Relaxed crystal structures

BaAuSi3 (I4mm), relaxed in r2SCAN:
{"group": "I4mm", "cell": {"a": 4.524, "c": 10.084}, "sites": [["Ba", "2a", 0, 0, 0], ["Au", "2a", 0, 0, 0.3589], ["Si", "2a", 0, 0, 0.6222], ["Si", "4b", 0, 0.5, 0.2437]]}

BaB5C (P4mm), relaxed in r2SCAN:
{"group": "P4mm", "cell": {"a": 4.243, "c": 4.027}, "sites": [["Ba", "1a", 0, 0, 0], ["C", "1b", 0.5, 0.5, 0.2164], ["B", "1b", 0.5, 0.5, 0.8179], ["B", "4f", 0.2028, 0.5, 0.5033]]}
